Relaxed structures: Fm-3m TaC(100) on P-1 HfZrO4(001) [baddeleyite (001)]

5 cells of TaC(100) on 2 of HfZrO4(001), with [03-1] along [1-10]; the film is strained by +4.3% and +2.7% in the plane and −0.9% along its normal. The learned potential PET-MAD placed the film on the substrate, for up to three pairs of terminations. DFT then relaxed up to 6 Å on each side of the interface, with the rest of the substrate held and the rest of the film rigid, and the same atoms of each slab alone.

The interface (30 C, 16 Hf, 64 O, 30 Ta and 16 Zr atoms), relaxed in r2SCAN+rVV10:
156
Lattice="-5.1058 5.1936 0 -5.1307 -5.1936 0 0 0 48" pbc="T T F"
O -7.438 -1.474 7.416
O -2.32 -1.474 7.416
O -5.143 -4.119 7.759
O -5.13 1.075 7.759
Zr -8.68 -0.184 8.312
Zr -3.561 -0.184 8.312
Hf -6.309 -2.714 8.593
Hf -6.297 2.479 8.593
O -4.774 -1.516 9.075
O -4.761 3.677 9.075
O -7.875 1.356 9.482
O -2.757 1.356 9.482
O -7.499 -1.195 9.986
O -2.381 -1.195 9.986
O -5.559 -3.468 10.523
O -5.547 1.725 10.523
Hf -3.865 -2.338 10.898
Hf -3.852 2.856 10.898
Zr -6.73 0.26 11.279
Zr -1.612 0.26 11.279
O -5.064 -0.885 11.643
O -5.051 4.308 11.643
O -8.319 1.36 12.238
O -3.2 1.36 12.238
O -7.856 -1.332 12.548
O -2.737 -1.332 12.548
O -6.02 0.894 13.234
O -0.902 0.894 13.234
Zr -9.411 -0.194 13.509
Zr -4.292 -0.194 13.509
Hf -7.201 -2.783 13.937
Hf -7.189 2.41 13.937
O -5.474 -1.713 14.214
O -5.461 3.48 14.214
O -8.753 1.296 14.918
O -3.635 1.296 14.918
O -8.27 -1.251 15.134
O -3.152 -1.251 15.134
O -6.444 -3.435 15.837
O -6.431 1.758 15.837
Hf -4.716 -2.366 16.114
Hf -4.704 2.828 16.114
Zr -7.612 0.239 16.542
Zr -2.494 0.239 16.542
O -5.885 -0.85 16.817
O -5.872 4.344 16.817
O -4.086 -3.826 17.53
O -4.074 1.368 17.53
O -8.694 -1.334 17.746
O -3.575 -1.334 17.746
O -6.883 0.883 18.458
O -1.764 0.883 18.458
Zr -5.155 -0.206 18.733
Zr -5.142 4.988 18.733
Hf -2.945 -2.794 19.161
Hf -2.933 2.399 19.161
O -6.336 -1.725 19.438
O -6.324 3.469 19.438
O -4.51 -3.909 20.142
O -4.497 1.284 20.142
O -4.014 -1.262 20.358
O -4.002 3.932 20.358
O -7.294 1.747 21.061
O -2.175 1.747 21.061
Hf -5.579 -2.377 21.338
Hf -5.566 2.817 21.338
Zr -8.475 0.228 21.766
Zr -3.357 0.228 21.766
O -6.747 -0.861 22.041
O -1.629 -0.861 22.041
O -4.971 -3.875 22.74
O -4.926 1.352 22.747
O -4.456 -1.372 22.887
O -4.402 3.83 23.015
O -7.711 0.955 23.592
O -2.625 0.939 23.735
Zr -5.98 -0.167 23.914
Zr -0.907 -0.228 23.981
Hf -3.915 -2.84 24.369
Hf -3.77 2.465 24.479
O -2.119 -1.727 24.694
O -7.435 -1.29 25.091
O -5.572 -3.843 25.265
O -4.664 -1.113 25.331
O -5.336 1.328 25.32
O -4.892 3.858 25.654
O -8.173 1.594 26.123
Hf -6.517 2.791 26.485
O -3.208 1.748 26.672
Zr -8.086 -0.327 26.846
Zr -4.465 0.002 26.96
Hf -6.367 -3.732 27.162
O -2.435 -0.751 27.341
O -5.81 -1.828 27.482
O -6.347 0.898 27.512
O -9.868 0.221 27.573
C -7.718 -0.88 29.392
C -4.509 0.162 29.426
C -5.583 3.222 29.412
C -3.546 -2.943 29.454
Ta -2.487 -0.998 29.525
C -1.514 1.254 29.459
Ta -5.527 -1.877 29.561
Ta -9.684 0.227 29.583
Ta -6.681 1.195 29.567
Ta -3.592 2.255 29.617
Ta -3.551 -2.954 31.722
C -5.62 -1.908 31.706
C -2.518 -0.864 31.68
Ta -7.681 -0.793 31.686
C -9.697 0.144 31.728
Ta -4.543 0.072 31.679
C -6.593 1.193 31.71
Ta -1.413 1.233 31.681
C -3.547 2.243 31.666
Ta -5.668 3.248 31.694
C -3.554 -2.954 33.916
Ta -5.594 -1.91 33.877
C -7.647 -0.886 33.899
Ta -2.521 -0.884 33.878
Ta -9.694 0.173 33.884
C -4.565 0.166 33.9
Ta -6.619 1.189 33.88
C -1.507 1.203 33.903
Ta -3.545 2.233 33.873
C -5.582 3.272 33.903
Ta -3.555 -2.956 36.1
C -5.6 -1.918 36.1
Ta -7.645 -0.879 36.1
C -2.526 -0.879 36.1
C -9.689 0.16 36.1
Ta -4.571 0.16 36.1
C -6.616 1.198 36.1
Ta -1.498 1.198 36.1
C -3.543 2.237 36.1
Ta -5.587 3.276 36.1
C -3.554 -2.956 38.324
Ta -5.598 -1.919 38.258
C -7.643 -0.878 38.324
Ta -2.525 -0.88 38.258
Ta -9.688 0.159 38.258
C -4.57 0.16 38.324
Ta -6.615 1.198 38.258
C -1.496 1.199 38.324
Ta -3.541 2.236 38.258
C -5.586 3.277 38.324
Ta -3.55 -2.953 40.363
Ta -7.64 -0.875 40.363
Ta -4.566 0.163 40.363
Ta -1.493 1.202 40.363
Ta -5.582 3.28 40.363
C -5.595 -1.917 40.567
C -2.521 -0.879 40.567
C -9.684 0.16 40.567
C -6.611 1.199 40.567
C -3.538 2.237 40.567

The strained slab of Fm-3m TaC(100) alone (30 C and 30 Ta atoms), relaxed in r2SCAN+rVV10:
60
Lattice="-5.1058 5.1936 0 -5.1307 -5.1936 0 0 0 25.6" pbc="T T F"
C -3.567 -2.967 7.257
C -7.656 -0.89 7.257
C -4.583 0.149 7.257
C -1.509 1.188 7.257
C -5.599 3.265 7.257
Ta -5.611 -1.928 7.424
Ta -2.538 -0.889 7.424
Ta -9.701 0.149 7.424
Ta -6.628 1.188 7.424
Ta -3.554 2.227 7.424
Ta -3.567 -2.967 9.527
C -5.612 -1.928 9.469
Ta -7.656 -0.889 9.527
C -2.538 -0.889 9.469
C -9.701 0.149 9.469
Ta -4.583 0.149 9.527
C -6.628 1.188 9.469
Ta -1.51 1.188 9.527
C -3.554 2.227 9.469
Ta -5.599 3.265 9.527
C -3.567 -2.966 11.715
Ta -5.612 -1.928 11.676
C -7.657 -0.889 11.715
Ta -2.538 -0.889 11.676
Ta -9.701 0.15 11.676
C -4.583 0.15 11.715
Ta -6.628 1.189 11.676
C -1.51 1.189 11.715
Ta -3.554 2.227 11.676
C -5.599 3.266 11.715
Ta -3.567 -2.967 13.899
C -5.612 -1.928 13.899
Ta -7.656 -0.889 13.899
C -2.538 -0.889 13.899
C -9.701 0.149 13.899
Ta -4.583 0.149 13.899
C -6.628 1.188 13.899
Ta -1.509 1.188 13.899
C -3.554 2.227 13.899
Ta -5.599 3.266 13.899
C -3.565 -2.966 16.124
Ta -5.61 -1.929 16.058
C -7.655 -0.888 16.124
Ta -2.537 -0.89 16.058
Ta -9.7 0.149 16.058
C -4.581 0.15 16.124
Ta -6.626 1.187 16.058
C -1.508 1.189 16.124
Ta -3.553 2.226 16.058
C -5.598 3.266 16.124
Ta -3.562 -2.963 18.163
Ta -7.651 -0.886 18.163
Ta -4.578 0.153 18.163
Ta -1.504 1.192 18.163
Ta -5.594 3.269 18.163
C -5.606 -1.928 18.366
C -2.533 -0.889 18.366
C -9.696 0.15 18.366
C -6.623 1.188 18.366
C -3.549 2.227 18.366

The interface (30 C, 16 Hf, 64 O, 30 Ta and 16 Zr atoms), relaxed in r2SCAN+rVV10:
156
Lattice="-5.1058 5.1936 0 -5.1307 -5.1936 0 0 0 48" pbc="T T F"
O -7.01 -1.061 7.39
O -1.892 -1.061 7.39
O -4.662 -3.581 7.71
O -4.649 1.612 7.71
Hf -3.125 -2.327 8.313
Hf -3.113 2.866 8.313
Zr -5.858 0.219 8.518
Zr -0.74 0.219 8.518
O -4.362 -1.016 9.054
O -4.349 4.178 9.054
O -7.433 1.336 9.45
O -2.315 1.336 9.45
O -7.093 -1.351 9.972
O -1.974 -1.351 9.972
O -5.138 -4.221 10.489
O -5.126 0.973 10.489
Zr -8.574 -0.189 10.883
Zr -3.456 -0.189 10.883
Hf -6.318 -2.779 11.265
Hf -6.305 2.415 11.265
O -4.654 -1.647 11.63
O -4.642 3.546 11.63
O -7.881 1.329 12.216
O -2.763 1.329 12.216
O -7.433 -1.22 12.533
O -2.314 -1.22 12.533
O -5.581 -3.424 13.204
O -5.569 1.769 13.204
Hf -3.854 -2.354 13.481
Hf -3.841 2.839 13.481
Zr -6.75 0.25 13.909
Zr -1.632 0.25 13.909
O -5.022 -0.838 14.184
O -5.01 4.355 14.184
O -8.329 1.379 14.897
O -3.211 1.379 14.897
O -7.831 -1.323 15.112
O -2.713 -1.323 15.112
O -6.02 0.894 15.825
O -0.902 0.894 15.825
Zr -9.411 -0.194 16.1
Zr -4.292 -0.194 16.1
Hf -7.201 -2.783 16.528
Hf -7.189 2.41 16.528
O -5.474 -1.713 16.805
O -5.461 3.48 16.805
O -8.753 1.296 17.509
O -3.635 1.296 17.509
O -8.27 -1.251 17.724
O -3.152 -1.251 17.724
O -6.444 -3.435 18.428
O -6.431 1.758 18.428
Hf -4.716 -2.366 18.705
Hf -4.704 2.828 18.705
Zr -7.612 0.239 19.133
Zr -2.494 0.239 19.133
O -5.885 -0.85 19.408
O -5.872 4.344 19.408
O -4.086 -3.826 20.12
O -4.074 1.368 20.12
O -8.694 -1.334 20.337
O -3.575 -1.334 20.337
O -6.883 0.883 21.049
O -1.764 0.883 21.049
Zr -5.155 -0.206 21.324
Zr -5.142 4.988 21.324
Hf -2.945 -2.794 21.752
Hf -2.933 2.399 21.752
O -6.336 -1.725 22.029
O -6.324 3.469 22.029
O -4.501 -3.915 22.702
O -4.473 1.276 22.712
O -4.001 -1.275 22.954
O -4.037 3.926 22.955
O -7.193 1.583 23.644
O -2.087 1.653 23.579
Hf -5.581 -2.311 23.982
Hf -5.587 2.804 23.967
Zr -8.542 0.204 24.302
Zr -3.357 0.225 24.369
O -7.132 -1.191 24.94
O -1.833 -1.158 24.909
O -4.565 -3.586 25.241
O -4.803 1.445 25.259
O -4.633 -1.091 25.511
O -4.484 4.061 25.63
O -2.26 1.136 26.116
Hf -7.985 -2.242 26.579
Zr -1.223 -0.595 26.845
Hf -4.15 -2.649 27.085
Zr -5.47 0.504 27.091
O -7.335 1.547 27.189
O -6.195 -1.58 27.443
O -3.256 -0.807 27.51
O -5.137 -4.431 27.556
O -4.515 2.35 27.555
C -8.347 -0.541 29.441
C -5.306 0.479 29.411
C -2.229 1.537 29.441
C -6.297 3.675 29.413
C -4.249 -2.624 29.467
Ta -5.259 -4.704 29.603
Ta -6.396 -1.682 29.578
Ta -3.174 -0.419 29.562
Ta -7.341 1.462 29.558
Ta -4.254 2.691 29.567
C -5.293 -4.675 31.736
Ta -4.263 -2.641 31.684
C -6.299 -1.567 31.712
Ta -8.356 -0.547 31.723
C -3.244 -0.538 31.705
Ta -5.299 0.496 31.664
C -7.326 1.552 31.687
Ta -2.22 1.577 31.72
C -4.272 2.577 31.719
Ta -6.28 3.666 31.697
Ta -5.288 -4.683 33.897
C -4.264 -2.602 33.912
Ta -6.315 -1.576 33.89
C -8.358 -0.532 33.922
Ta -3.241 -0.53 33.891
C -5.283 0.507 33.901
Ta -7.326 1.541 33.869
C -2.214 1.547 33.922
Ta -4.266 2.587 33.898
C -6.305 3.621 33.91
C -5.297 -4.686 36.109
Ta -4.269 -2.608 36.109
C -6.314 -1.57 36.109
Ta -8.358 -0.531 36.109
C -3.24 -0.531 36.109
Ta -5.285 0.508 36.109
C -7.33 1.546 36.109
Ta -2.212 1.546 36.109
C -4.256 2.585 36.109
Ta -6.301 3.624 36.109
Ta -5.296 -4.687 38.267
C -4.267 -2.608 38.334
Ta -6.312 -1.571 38.267
C -8.357 -0.53 38.334
Ta -3.239 -0.532 38.267
C -5.283 0.508 38.334
Ta -7.328 1.546 38.267
C -2.21 1.547 38.334
Ta -4.255 2.584 38.267
C -6.3 3.625 38.334
Ta -4.264 -2.605 40.373
Ta -8.353 -0.527 40.373
Ta -5.28 0.511 40.373
Ta -2.207 1.55 40.373
Ta -6.296 3.627 40.373
C -5.292 -4.686 40.576
C -6.309 -1.57 40.576
C -3.235 -0.531 40.576
C -7.325 1.547 40.576
C -4.251 2.585 40.576
